Relaxed structures from a DFT study of these cases:
- In in place of one Ni atom 0.2 Å below the Al/Ni-terminated NiAl(110) surface
- In in place of one Ni atom 2.1 Å below the Al/Ni-terminated NiAl(110) surface
- In in place of one Ni atom 4.2 Å below the Al/Ni-terminated NiAl(110) surface

They can include metastable forms, forms that only their symmetry keeps from distorting, and reference structures, such as a clean host or a free molecule. Many lattices were held, and may come from another functional. Learned potentials proposed many of the starting structures, and made any amorphous part.

A slab (36 Al, 1 In and 35 Ni atoms), relaxed in rev-vdW-DF2 with the first 24 atoms held:
72
Lattice="8.6358 0 0 -2.8786 8.1419 0 0 0 23.7" pbc="T T F"
Ni 0 0 5.5
Al 6.237 0.678 5.5
Ni 3.838 1.357 5.5
Al 1.439 2.035 5.5
Ni -0.96 2.714 5.5
Al 5.277 3.392 5.5
Ni 2.879 4.071 5.5
Al 0.48 4.75 5.5
Ni -1.919 5.428 5.5
Al 4.318 6.106 5.5
Ni 1.919 6.785 5.5
Al -0.48 7.463 5.5
Al 4.318 0 7.535
Ni 1.919 0.678 7.535
Al -0.48 1.357 7.535
Ni 5.757 2.035 7.535
Al 3.358 2.714 7.535
Ni 0.959 3.392 7.535
Al -1.439 4.071 7.535
Ni 4.798 4.75 7.535
Al 2.399 5.428 7.535
Ni 0 6.106 7.535
Al -2.399 6.785 7.535
Ni 3.838 7.463 7.535
Ni 8.631 -0.001 9.57
Al 6.236 0.68 9.557
Ni 3.834 1.355 9.561
Al 1.439 2.036 9.579
Ni -0.955 2.716 9.561
Al 5.278 3.391 9.557
Ni 2.884 4.072 9.57
Al 0.481 4.75 9.58
Ni -1.913 5.429 9.562
Al 4.318 6.107 9.556
Ni 1.913 6.784 9.562
Al -0.481 7.464 9.58
Al 4.316 0.002 11.595
Ni 1.92 0.676 11.635
Al -0.472 1.363 11.602
Ni 5.758 2.036 11.574
Al 3.351 2.709 11.602
Ni 0.959 3.396 11.635
Al -1.436 4.07 11.595
Ni 4.788 4.747 11.573
Al 2.395 5.429 11.601
Ni 0.001 6.107 11.642
Al -2.394 6.785 11.601
Ni 3.849 7.467 11.573
Ni 0.027 0.007 13.629
Al 6.256 0.696 13.591
Ni 3.818 1.338 13.626
Ni -0.938 2.735 13.626
Al 5.26 3.378 13.591
Ni 2.853 4.066 13.629
Ni 6.708 5.414 13.609
Al 4.318 6.107 13.603
Ni 1.929 6.801 13.61
Al 1.44 2.036 13.684
Al 0.474 4.785 13.696
Al -0.473 7.43 13.696
Ni 5.759 2.038 15.529
Ni 4.824 4.708 15.52
Ni 3.813 7.507 15.519
Ni 1.925 0.646 15.622
Ni 0.956 3.427 15.621
Al 4.383 0.076 15.724
Al 7.136 4.001 15.724
Al 2.521 5.43 15.712
Al 6.114 6.785 15.711
Al -0.479 1.362 15.774
Al 3.359 2.712 15.775
In 0 6.116 16.808

A slab (36 Al, 1 In and 35 Ni atoms), relaxed in rev-vdW-DF2 with the first 24 atoms held:
72
Lattice="8.6358 0 0 -2.8786 8.1419 0 0 0 23.7" pbc="T T F"
Ni 0 0 5.5
Al 6.237 0.678 5.5
Ni 3.838 1.357 5.5
Al 1.439 2.035 5.5
Ni -0.96 2.714 5.5
Al 5.277 3.392 5.5
Ni 2.879 4.071 5.5
Al 0.48 4.75 5.5
Ni -1.919 5.428 5.5
Al 4.318 6.106 5.5
Ni 1.919 6.785 5.5
Al -0.48 7.463 5.5
Al 4.318 0 7.535
Ni 1.919 0.678 7.535
Al -0.48 1.357 7.535
Ni 5.757 2.035 7.535
Al 3.358 2.714 7.535
Ni 0.959 3.392 7.535
Al -1.439 4.071 7.535
Ni 4.798 4.75 7.535
Al 2.399 5.428 7.535
Ni 0 6.106 7.535
Al -2.399 6.785 7.535
Ni 3.838 7.463 7.535
Ni 3.846 1.332 9.53
Ni 1.91 6.81 9.531
Ni -0.001 0 9.569
Al 6.241 0.68 9.572
Al 1.434 2.035 9.574
Ni 7.668 2.715 9.564
Al 5.278 3.395 9.575
Ni 2.878 4.071 9.569
Al 0.477 4.747 9.575
Ni -1.912 5.426 9.564
Al 4.322 6.107 9.574
Al -0.485 7.461 9.572
Al 3.38 2.658 11.523
Al 2.374 5.483 11.524
Al 4.316 0 11.623
Ni 1.926 0.664 11.61
Al -0.479 1.352 11.602
Ni 5.764 2.024 11.619
Ni 0.962 3.394 11.632
Al 7.195 4.071 11.608
Ni 4.792 4.747 11.632
Ni -0.01 6.117 11.62
Al 6.232 6.789 11.603
Ni 3.828 7.478 11.61
Ni 3.833 1.397 13.637
Ni 1.918 6.744 13.638
Ni 8.633 0 13.66
Al 6.219 0.67 13.684
Al 1.375 1.905 13.668
Ni -0.906 2.66 13.651
Al 5.45 3.36 13.67
Al 0.303 4.781 13.671
Ni 6.658 5.481 13.651
Al 4.377 6.235 13.667
Al -0.468 7.471 13.685
In 2.877 4.069 13.871
Ni 1.922 0.688 15.644
Ni 5.754 2.04 15.634
Ni 0.978 3.394 15.633
Ni 4.772 4.747 15.632
Ni -0.005 6.101 15.634
Ni 3.828 7.453 15.643
Al 4.314 -0.001 15.772
Al 8.146 1.35 15.827
Al 7.192 4.07 15.818
Al -2.397 6.79 15.827
Al 3.4 2.607 16.206
Al 2.35 5.534 16.204

A slab (36 Al, 1 In and 35 Ni atoms), relaxed in rev-vdW-DF2 with the first 24 atoms held:
72
Lattice="8.6358 0 0 -2.8786 8.1419 0 0 0 23.7" pbc="T T F"
Ni 0 0 5.5
Al 6.237 0.678 5.5
Ni 3.838 1.357 5.5
Al 1.439 2.035 5.5
Ni -0.96 2.714 5.5
Al 5.277 3.392 5.5
Ni 2.879 4.071 5.5
Al 0.48 4.75 5.5
Ni -1.919 5.428 5.5
Al 4.318 6.106 5.5
Ni 1.919 6.785 5.5
Al -0.48 7.463 5.5
Al 4.318 0 7.535
Ni 1.919 0.678 7.535
Al -0.48 1.357 7.535
Ni 5.757 2.035 7.535
Al 3.358 2.714 7.535
Ni 0.959 3.392 7.535
Al -1.439 4.071 7.535
Ni 4.798 4.75 7.535
Al 2.399 5.428 7.535
Ni 0 6.106 7.535
Al -2.399 6.785 7.535
Ni 3.838 7.463 7.535
Al 6.236 0.679 9.562
Ni 3.83 1.365 9.565
Al 1.44 2.03 9.565
Ni -0.953 2.719 9.567
Al 5.276 3.39 9.553
Ni 2.873 4.072 9.579
Al 0.477 4.759 9.567
Ni 6.709 5.43 9.575
Al 4.315 6.106 9.55
Ni 1.924 6.773 9.565
Al -0.478 7.46 9.579
Ni -2.876 8.136 9.57
Ni 1.921 0.689 11.62
Al 8.146 1.352 11.593
Ni 5.745 2.052 11.58
Al 3.342 2.749 11.633
Ni 0.931 3.39 11.574
Al -1.437 4.074 11.601
Ni 4.814 4.761 11.556
Al 2.408 5.391 11.647
Ni 0.02 6.093 11.642
Al -2.389 6.788 11.613
Ni 3.838 7.439 11.572
Al 1.44 8.141 11.575
Ni 0.002 0.013 13.612
Al 6.251 0.694 13.587
Ni 3.838 1.316 13.586
Al 1.473 2.088 13.613
Ni -0.937 2.732 13.612
Al 5.228 3.402 13.593
Ni 6.721 5.402 13.627
Al 4.271 6.046 13.621
Ni 1.894 6.844 13.582
Al 0.553 4.737 13.676
Al -0.493 7.457 13.658
Ni 5.757 2.074 15.517
Ni 3.845 7.49 15.503
Ni 1.908 0.722 15.62
Ni 0.922 3.283 15.607
Ni 4.881 4.697 15.581
Al 4.376 0.052 15.663
Al 3.374 2.712 15.698
Ni -0.065 6.128 15.665
Al 6.166 6.776 15.663
Al 8.118 1.328 15.758
Al -1.418 4.05 15.758
In 2.413 5.388 16.106
Al -0.513 7.55 17.53

A slab (36 Al, 1 In and 35 Ni atoms), relaxed in rev-vdW-DF2 with the first 24 atoms held:
72
Lattice="8.6358 0 0 -2.8786 8.1419 0 0 0 23.7" pbc="T T F"
Ni 0 0 5.5
Al 6.237 0.678 5.5
Ni 3.838 1.357 5.5
Al 1.439 2.035 5.5
Ni -0.96 2.714 5.5
Al 5.277 3.392 5.5
Ni 2.879 4.071 5.5
Al 0.48 4.75 5.5
Ni -1.919 5.428 5.5
Al 4.318 6.106 5.5
Ni 1.919 6.785 5.5
Al -0.48 7.463 5.5
Al 4.318 0 7.535
Ni 1.919 0.678 7.535
Al -0.48 1.357 7.535
Ni 5.757 2.035 7.535
Al 3.358 2.714 7.535
Ni 0.959 3.392 7.535
Al -1.439 4.071 7.535
Ni 4.798 4.75 7.535
Al 2.399 5.428 7.535
Ni 0 6.106 7.535
Al -2.399 6.785 7.535
Ni 3.838 7.463 7.535
Al 5.309 3.313 9.488
Al 4.286 6.185 9.488
Ni -0.007 0.022 9.57
Al 6.237 0.678 9.624
Ni 3.844 1.335 9.57
Al 1.447 2.035 9.571
Ni -0.942 2.699 9.578
Ni 2.894 4.078 9.602
Al 0.48 4.749 9.575
Ni 6.7 5.421 9.603
Ni 1.901 6.8 9.578
Al -0.488 7.464 9.571
Al 4.327 0.003 11.647
Ni 1.919 0.678 11.639
Al 8.146 1.354 11.647
Al 3.311 2.569 11.642
Ni 1.037 3.351 11.637
Al -1.262 4.015 11.639
Al 2.221 5.484 11.639
Ni -0.078 6.148 11.637
Al -2.352 6.93 11.642
Ni 5.763 2.066 11.696
In 4.797 4.749 11.713
Ni 3.831 7.433 11.696
Ni -0.008 0.029 13.704
Ni 3.844 1.327 13.704
Al 1.453 2.042 13.71
Ni -0.943 2.697 13.694
Ni 2.906 4.088 13.657
Al 0.479 4.749 13.698
Ni 6.688 5.41 13.657
Ni 1.901 6.801 13.694
Al -0.495 7.457 13.71
Al 6.236 0.678 13.751
Al 5.314 3.285 13.917
Al 4.279 6.213 13.917
Ni 1.918 0.678 15.631
Ni 0.954 3.403 15.631
Ni 0.003 6.095 15.631
Ni 4.796 4.749 15.708
Ni 5.781 1.956 15.783
Ni 3.812 7.542 15.783
Al -0.447 1.372 15.884
Al 3.342 2.712 15.859
Al -1.432 4.074 15.862
Al 2.389 5.424 15.862
Al -2.385 6.786 15.859
Al 1.404 8.126 15.884
